Relaxed structures from a DFT study of these cases:
- Ir (Fm-3m)
- pseudomorphic Ir on Al(111)

They can include metastable forms and reference structures, such as a clean host or a free molecule. Learned potentials proposed many of the starting structures, and made any amorphous part.

Whole layers (Al8Ir), relaxed in r2SCAN+rVV10 with the first 2 atoms held:
9
Lattice="2.821 0 0 1.4105 2.4431 0 0 0 38.1" pbc="T T F"
Al 1.41 0.814 2
Al 2.821 1.629 4.303
Al 2.821 0.001 6.602
Al 1.41 0.816 8.913
Al 2.821 1.631 11.213
Al 2.821 0.004 13.519
Al 1.41 0.819 15.819
Al 2.821 1.634 18.1
Ir 2.821 0.005 19.961

Whole layers (Al8Ir), relaxed in r2SCAN+rVV10 with the first 2 atoms held:
9
Lattice="2.821 0 0 1.4105 2.4431 0 0 0 38.1" pbc="T T F"
Al 1.41 0.814 2
Al 2.821 1.629 4.303
Al 0 0 6.602
Al 1.411 0.814 8.912
Al 2.821 1.628 11.212
Al 1.411 2.442 13.512
Al 1.41 0.813 15.81
Al 2.821 1.627 18.11
Ir 1.41 0.813 19.971

Whole layers (Al8Ir), relaxed in PBEsol with the first 2 atoms held:
9
Lattice="2.8386 0 0 1.4193 2.4583 0 0 0 38.337" pbc="T T F"
Al 1.419 0.819 2.012
Al 2.839 1.639 4.33
Al 0 0 6.636
Al 1.419 0.819 8.955
Al 2.839 1.638 11.266
Al 1.419 2.457 13.581
Al 1.42 0.818 15.887
Al 2.839 1.638 18.172
Ir 1.42 2.457 20.024

Whole layers (Al8Ir), relaxed in rev-vdW-DF2 with the first 2 atoms held:
9
Lattice="2.8594 0 0 1.4297 2.4763 0 0 0 38.6185" pbc="T T F"
Al 1.43 0.826 2.027
Al 2.859 1.651 4.362
Al 1.43 2.476 6.68
Al 1.43 0.824 9.013
Al 2.859 1.649 11.338
Al 1.43 2.474 13.668
Al 1.43 0.822 15.984
Al 2.859 1.647 18.271
Ir 1.43 2.472 20.123

Whole layers (Al8Ir), relaxed in RPBE with the first 2 atoms held:
9
Lattice="2.8748 0 0 1.4374 2.4897 0 0 0 38.8269" pbc="T T F"
Al 1.437 0.83 2.038
Al 2.875 1.66 4.385
Al 1.437 2.489 6.718
Al 1.437 0.829 9.064
Al 2.875 1.659 11.403
Al 1.437 2.488 13.746
Al 1.437 0.828 16.077
Al 2.875 1.658 18.387
Ir 1.437 2.487 20.258

Whole layers (Al8Ir2, net moment 0.3 μB), relaxed in r2SCAN+rVV10 with the first 2 atoms held:
10
Lattice="2.821 0 0 1.4105 2.4431 0 0 0 38.1" pbc="T T F"
Al 1.41 0.814 2
Al 2.821 1.629 4.303
Al 0 0 6.605
Al 1.411 0.814 8.915
Al 2.821 1.628 11.219
Al 1.411 2.442 13.53
Al 1.411 0.813 15.82
Al 2.821 1.627 18.094
Ir 1.41 2.441 20.073
Ir 1.41 0.813 22.221

Whole layers (Al8Ir2, net moment 0.4 μB), relaxed in r2SCAN+rVV10 with the first 2 atoms held:
10
Lattice="2.821 0 0 1.4105 2.4431 0 0 0 38.1" pbc="T T F"
Al 1.41 0.814 2
Al 2.821 1.629 4.303
Al 1.411 2.442 6.604
Al 1.41 0.813 8.914
Al 2.821 1.626 11.219
Al 1.411 2.44 13.53
Al 1.41 0.81 15.817
Al 2.821 1.624 18.095
Ir 1.41 2.438 20.057
Ir 2.821 1.623 22.197

Whole layers (Al8Ir2), relaxed in PBEsol with the first 2 atoms held:
10
Lattice="2.8386 0 0 1.4193 2.4583 0 0 0 38.337" pbc="T T F"
Al 1.419 0.819 2.012
Al 2.839 1.639 4.33
Al 2.839 0.004 6.64
Al 1.42 0.826 8.961
Al 2.839 1.649 11.279
Al 2.839 0.014 13.602
Al 1.42 0.837 15.895
Al 2.839 1.66 18.179
Ir 2.84 0.022 20.135
Ir 2.839 1.662 22.255

Whole layers (Al8Ir2), relaxed in rev-vdW-DF2 with the first 2 atoms held:
10
Lattice="2.8594 0 0 1.4297 2.4763 0 0 0 38.6185" pbc="T T F"
Al 1.43 0.826 2.027
Al 2.859 1.651 4.362
Al 2.859 0.003 6.686
Al 1.43 0.832 9.023
Al 2.859 1.66 11.359
Al 2.859 0.012 13.7
Al 1.43 0.84 16.003
Al 2.859 1.668 18.291
Ir 2.859 0.018 20.244
Ir 2.859 1.669 22.388

Whole layers (Al8Ir2), relaxed in RPBE with the first 2 atoms held:
10
Lattice="2.8748 0 0 1.4374 2.4897 0 0 0 38.8269" pbc="T T F"
Al 1.437 0.83 2.038
Al 2.875 1.66 4.385
Al 0 0 6.724
Al 1.437 0.83 9.073
Al 2.875 1.66 11.422
Al 2.875 0.001 13.775
Al 1.437 0.831 16.095
Al 2.875 1.66 18.405
Ir 2.875 0.001 20.38
Ir 2.875 1.66 22.542

Whole layers (Al8Ir3, net moment 0.3 μB), relaxed in r2SCAN+rVV10 with the first 2 atoms held:
11
Lattice="2.821 0 0 1.4105 2.4431 0 0 0 38.1" pbc="T T F"
Al 1.41 0.814 2
Al 2.821 1.629 4.303
Al 2.821 0.003 6.603
Al 1.411 0.821 8.912
Al 2.821 1.638 11.215
Al 2.821 0.012 13.525
Al 1.411 0.83 15.818
Al 2.821 1.647 18.1
Ir 2.821 0.019 20.045
Ir 2.821 1.649 22.252
Ir 2.821 0.021 24.358

Whole layers (Al8Ir3), relaxed in r2SCAN+rVV10 with the first 2 atoms held:
11
Lattice="2.821 0 0 1.4105 2.4431 0 0 0 38.1" pbc="T T F"
Al 1.41 0.814 2
Al 2.821 1.629 4.303
Al 1.411 2.443 6.603
Al 1.411 0.814 8.912
Al 2.821 1.627 11.214
Al 1.411 2.441 13.525
Al 1.411 0.812 15.82
Al 2.821 1.626 18.109
Ir 1.41 2.441 20.061
Ir 2.821 1.626 22.257
Ir 1.41 0.812 24.353

Whole layers (Al8Ir3), relaxed in PBEsol with the first 2 atoms held:
11
Lattice="2.8386 0 0 1.4193 2.4583 0 0 0 38.337" pbc="T T F"
Al 1.419 0.819 2.012
Al 2.839 1.639 4.33
Al 1.419 2.454 6.64
Al 1.42 0.812 8.962
Al 2.839 1.628 11.278
Al 1.42 2.443 13.604
Al 1.42 0.801 15.906
Al 2.839 1.616 18.203
Ir 1.42 2.435 20.151
Ir 2.839 1.615 22.329
Ir 1.42 0.795 24.412

Whole layers (Al8Ir3), relaxed in rev-vdW-DF2 with the first 2 atoms held:
11
Lattice="2.8594 0 0 1.4297 2.4763 0 0 0 38.6185" pbc="T T F"
Al 1.43 0.826 2.027
Al 2.859 1.651 4.362
Al 1.43 2.475 6.682
Al 1.43 0.823 9.016
Al 2.859 1.646 11.347
Al 1.43 2.47 13.686
Al 1.43 0.817 15.995
Al 2.859 1.641 18.295
Ir 1.43 2.466 20.24
Ir 2.859 1.64 22.44
Ir 1.43 0.815 24.539

Whole layers (Al8Ir3), relaxed in RPBE with the first 2 atoms held:
11
Lattice="2.8748 0 0 1.4374 2.4897 0 0 0 38.8269" pbc="T T F"
Al 1.437 0.83 2.038
Al 2.875 1.66 4.385
Al 2.875 0.001 6.721
Al 1.437 0.832 9.07
Al 2.875 1.663 11.415
Al 2.875 0.005 13.769
Al 1.437 0.837 16.097
Al 2.874 1.669 18.418
Ir 2.874 0.009 20.384
Ir 2.874 1.67 22.603
Ir 1.437 0.84 24.719

Whole layers (Al8Ir), relaxed in r2SCAN+rVV10 with the first 2 atoms held:
9
Lattice="2.821 0 0 1.4105 2.4431 0 0 0 38.1" pbc="T T F"
Al 1.41 0.814 2
Al 2.821 1.629 4.303
Al 0 0 6.592
Al 1.41 0.815 8.897
Al 2.821 1.629 11.198
Al 0 0 13.494
Al 1.41 0.815 15.775
Ir 2.821 1.629 17.767
Al 0 0 19.795

Whole layers (Al8Ir), relaxed in r2SCAN+rVV10 with the first 2 atoms held:
9
Lattice="2.821 0 0 1.4105 2.4431 0 0 0 38.1" pbc="T T F"
Al 1.41 0.814 2
Al 2.821 1.629 4.303
Al 0 0 6.594
Al 1.411 0.814 8.9
Al 2.821 1.628 11.203
Al 1.411 2.441 13.502
Al 1.411 0.812 15.795
Ir 2.821 1.626 17.782
Al 1.411 0.812 19.797

Whole layers (Al8Ir), relaxed in PBEsol with the first 2 atoms held:
9
Lattice="2.8386 0 0 1.4193 2.4583 0 0 0 38.337" pbc="T T F"
Al 1.419 0.819 2.012
Al 2.839 1.639 4.33
Al 0 0 6.631
Al 1.419 0.819 8.951
Al 2.839 1.639 11.27
Al 0 0 13.58
Al 1.419 0.819 15.883
Ir 2.839 1.639 17.859
Al 1.419 0.819 19.862

Whole layers (Al8Ir), relaxed in rev-vdW-DF2 with the first 2 atoms held:
9
Lattice="2.8594 0 0 1.4297 2.4763 0 0 0 38.6185" pbc="T T F"
Al 1.43 0.826 2.027
Al 2.859 1.651 4.362
Al 0 0 6.676
Al 1.43 0.826 9.011
Al 2.859 1.651 11.347
Al 0 0 13.669
Al 1.43 0.826 15.977
Ir 2.859 1.651 17.954
Al 1.43 0.826 19.967

Whole layers (Al8Ir), relaxed in RPBE with the first 2 atoms held:
9
Lattice="2.8748 0 0 1.4374 2.4897 0 0 0 38.8269" pbc="T T F"
Al 1.437 0.83 2.038
Al 2.875 1.66 4.385
Al 0 0 6.713
Al 1.437 0.83 9.061
Al 2.875 1.66 11.409
Al 0 0 13.745
Al 1.437 0.83 16.073
Ir 2.875 1.66 18.072
Al 1.437 0.83 20.105
